Relaxed crystal structures

Ba6Zn2Ga (Fmmm), relaxed in optB86b-vdW:
{"group": "Fmmm", "cell": {"a": 5.796, "b": 14.656, "c": 17.373}, "sites": [["Ba", "8h", 0, 0.3715, 0], ["Ba", "16m", 0, 0.1277, 0.166], ["Zn", "8i", 0, 0, 0.3327], ["Ga", "4a", 0, 0, 0]]}

BaGa4 (I4/mmm), relaxed in optB86b-vdW:
{"group": "I4/mmm", "cell": {"a": 4.589, "c": 10.679}, "sites": [["Ba", "2a", 0, 0, 0], ["Ga", "4d", 0, 0.5, 0.25], ["Ga", "4e", 0, 0, 0.3786]]}

Pt3Zn2Ga (P4/mmm), relaxed in optB86b-vdW:
{"group": "P4/mmm", "cell": {"a": 2.847, "c": 10.726}, "sites": [["Ga", "1a", 0, 0, 0], ["Zn", "2g", 0, 0, 0.3365], ["Pt", "2h", 0.5, 0.5, 0.1639], ["Pt", "1d", 0.5, 0.5, 0.5]]}

Pt4Zn3Ga (Pmmm), relaxed in optB86b-vdW:
{"group": "Pmmm", "cell": {"a": 11.395, "b": 2.85, "c": 3.554}, "sites": [["Ga", "1a", 0, 0, 0], ["Zn", "2i", 0.2548, 0, 0], ["Zn", "1b", 0.5, 0, 0], ["Pt", "2l", 0.1246, 0.5, 0.5], ["Pt", "2l", 0.3753, 0.5, 0.5]]}

Pt3Zn2Ga (Pmmm), relaxed in optB86b-vdW:
{"group": "Pmmm", "cell": {"a": 8.517, "b": 2.841, "c": 3.589}, "sites": [["Ga", "1a", 0, 0, 0], ["Zn", "2i", 0.3386, 0, 0], ["Pt", "2l", 0.1659, 0.5, 0.5], ["Pt", "1h", 0.5, 0.5, 0.5]]}

Pt5Zn4Ga (Cmmm), relaxed in optB86b-vdW:
{"group": "Cmmm", "cell": {"a": 20.165, "b": 4.032, "c": 3.536}, "sites": [["Ga", "2a", 0, 0, 0], ["Zn", "4g", 0.2006, 0, 0], ["Zn", "4g", 0.3974, 0, 0], ["Pt", "4h", 0.0993, 0, 0.5], ["Pt", "4h", 0.3, 0, 0.5], ["Pt", "2c", 0.5, 0, 0.5]]}

Pt2ZnGa (P4/mmm), relaxed in optB86b-vdW:
{"group": "P4/mmm", "cell": {"a": 4.012, "c": 3.622}, "sites": [["Ga", "1a", 0, 0, 0], ["Zn", "1c", 0.5, 0.5, 0], ["Pt", "2e", 0, 0.5, 0.5]]}

Pt4Zn2Ga (Immm), relaxed in optB86b-vdW:
{"group": "Immm", "cell": {"a": 20.647, "b": 2.829, "c": 3.524}, "sites": [["Ga", "2a", 0, 0, 0], ["Zn", "4e", 0.1455, 0, 0], ["Pt", "4e", 0.2928, 0, 0], ["Pt", "4e", 0.4314, 0, 0]]}

Pt5Zn4Ga (Pmmm), relaxed in r2SCAN:
{"group": "Pmmm", "cell": {"a": 14.212, "b": 2.846, "c": 3.528}, "sites": [["Ga", "1a", 0, 0, 0], ["Zn", "2i", 0.2043, 0, 0], ["Zn", "2i", 0.4009, 0, 0], ["Pt", "2l", 0.0994, 0.5, 0.5], ["Pt", "2l", 0.3004, 0.5, 0.5], ["Pt", "1h", 0.5, 0.5, 0.5]]}

Pt4Zn3Ga (Pmmm), relaxed in optB86b-vdW:
{"group": "Pmmm", "cell": {"a": 22.762, "b": 2.848, "c": 3.561}, "sites": [["Zn", "2i", 0.0607, 0, 0], ["Ga", "2i", 0.188, 0, 0], ["Zn", "2i", 0.3155, 0, 0], ["Zn", "2i", 0.4382, 0, 0], ["Pt", "1g", 0, 0.5, 0.5], ["Pt", "2l", 0.1254, 0.5, 0.5], ["Pt", "2l", 0.2499, 0.5, 0.5], ["Pt", "2l", 0.3753, 0.5, 0.5], ["Pt", "1h", 0.5, 0.5, 0.5]]}

Pt3Zn2Ga (Pmmm), relaxed in optB86b-vdW:
{"group": "Pmmm", "cell": {"a": 17.041, "b": 2.843, "c": 3.587}, "sites": [["Zn", "1a", 0, 0, 0], ["Ga", "2i", 0.1681, 0, 0], ["Zn", "2i", 0.3373, 0, 0], ["Zn", "1b", 0.5, 0, 0], ["Pt", "2l", 0.0837, 0.5, 0.5], ["Pt", "2l", 0.2497, 0.5, 0.5], ["Pt", "2l", 0.4169, 0.5, 0.5]]}

Pt3Zn2Ga (Pmmm), relaxed in optB86b-vdW:
{"group": "Pmmm", "cell": {"a": 12.063, "b": 4.024, "c": 3.576}, "sites": [["Zn", "1a", 0, 0, 0], ["Ga", "2k", 0.1688, 0.5, 0], ["Zn", "2i", 0.3378, 0, 0], ["Zn", "1f", 0.5, 0.5, 0], ["Pt", "1g", 0, 0.5, 0.5], ["Pt", "2j", 0.1661, 0, 0.5], ["Pt", "2l", 0.332, 0.5, 0.5], ["Pt", "1d", 0.5, 0, 0.5]]}

Rh3ZnGa2 (P4/mmm), relaxed in r2SCAN:
{"group": "P4/mmm", "cell": {"a": 2.994, "c": 8.985}, "sites": [["Zn", "1a", 0, 0, 0], ["Ga", "2g", 0, 0, 0.3295], ["Rh", "2h", 0.5, 0.5, 0.1713], ["Rh", "1d", 0.5, 0.5, 0.5]]}

Rh4Zn2Ga3 (I4/mmm), relaxed in r2SCAN:
{"group": "I4/mmm", "cell": {"a": 2.998, "c": 27.003}, "sites": [["Ga", "2a", 0, 0, 0], ["Ga", "4e", 0, 0, 0.1126], ["Zn", "4e", 0, 0, 0.2223], ["Rh", "4e", 0, 0, 0.3343], ["Rh", "4e", 0, 0, 0.4448]]}

Pt10Zn7Ga3 (Pmm2), relaxed in r2SCAN:
{"group": "Pmm2", "cell": {"a": 3.549, "b": 5.684, "c": 14.196}, "sites": [["Ga", "1a", 0, 0, -0.0004], ["Ga", "1b", 0, 0.5, 0], ["Zn", "1a", 0, 0, 0.2016], ["Zn", "1b", 0, 0.5, 0.2037], ["Ga", "1a", 0, 0, 0.4018], ["Zn", "1b", 0, 0.5, 0.4014], ["Zn", "1a", 0, 0, 0.6023], ["Zn", "1b", 0, 0.5, 0.6005], ["Zn", "1a", 0, 0, 0.7966], ["Zn", "1b", 0, 0.5, 0.7963], ["Pt", "2h", 0.5, 0.2502, 0.0997], ["Pt", "2h", 0.5, 0.2488, 0.3008], ["Pt", "2h", 0.5, 0.249, 0.5], ["Pt", "2h", 0.5, 0.2502, 0.7002], ["Pt", "2h", 0.5, 0.2501, 0.9011]]}

BaPt3Zn2 (P6/mmm), relaxed in r2SCAN:
{"group": "P6/mmm", "cell": {"a": 5.713, "c": 3.992}, "sites": [["Ba", "1a", 0, 0, 0], ["Zn", "2c", "1/3", "2/3", 0], ["Pt", "3g", 0.5, 0, 0.5]]}

BaPt3Zn2 (P6/mmm), relaxed in optB86b-vdW:
{"group": "P6/mmm", "cell": {"a": 5.699, "c": 4.01}, "sites": [["Ba", "1a", 0, 0, 0], ["Zn", "2c", "1/3", "2/3", 0], ["Pt", "3g", 0.5, 0, 0.5]]}

BaPt3Zn2 (Cmmm), relaxed in optB86b-vdW:
{"group": "Cmmm", "cell": {"a": 5.509, "b": 9.91, "c": 4.2}, "sites": [["Ba", "2a", 0, 0, 0], ["Pt", "4i", 0, 0.3191, 0], ["Pt", "2c", 0.5, 0, 0.5], ["Zn", "4f", 0.25, 0.25, 0.5]]}

BaPt3Zn2 (Cmcm), relaxed in optB86b-vdW:
{"group": "Cmcm", "cell": {"a": 10.638, "b": 8.289, "c": 5.433}, "sites": [["Ba", "4c", 0, 0.1736, 0.25], ["Pt", "4c", 0, 0.5656, 0.25], ["Pt", "8g", 0.2034, 0.7712, 0.25], ["Zn", "8e", 0.2969, 0, 0]]}
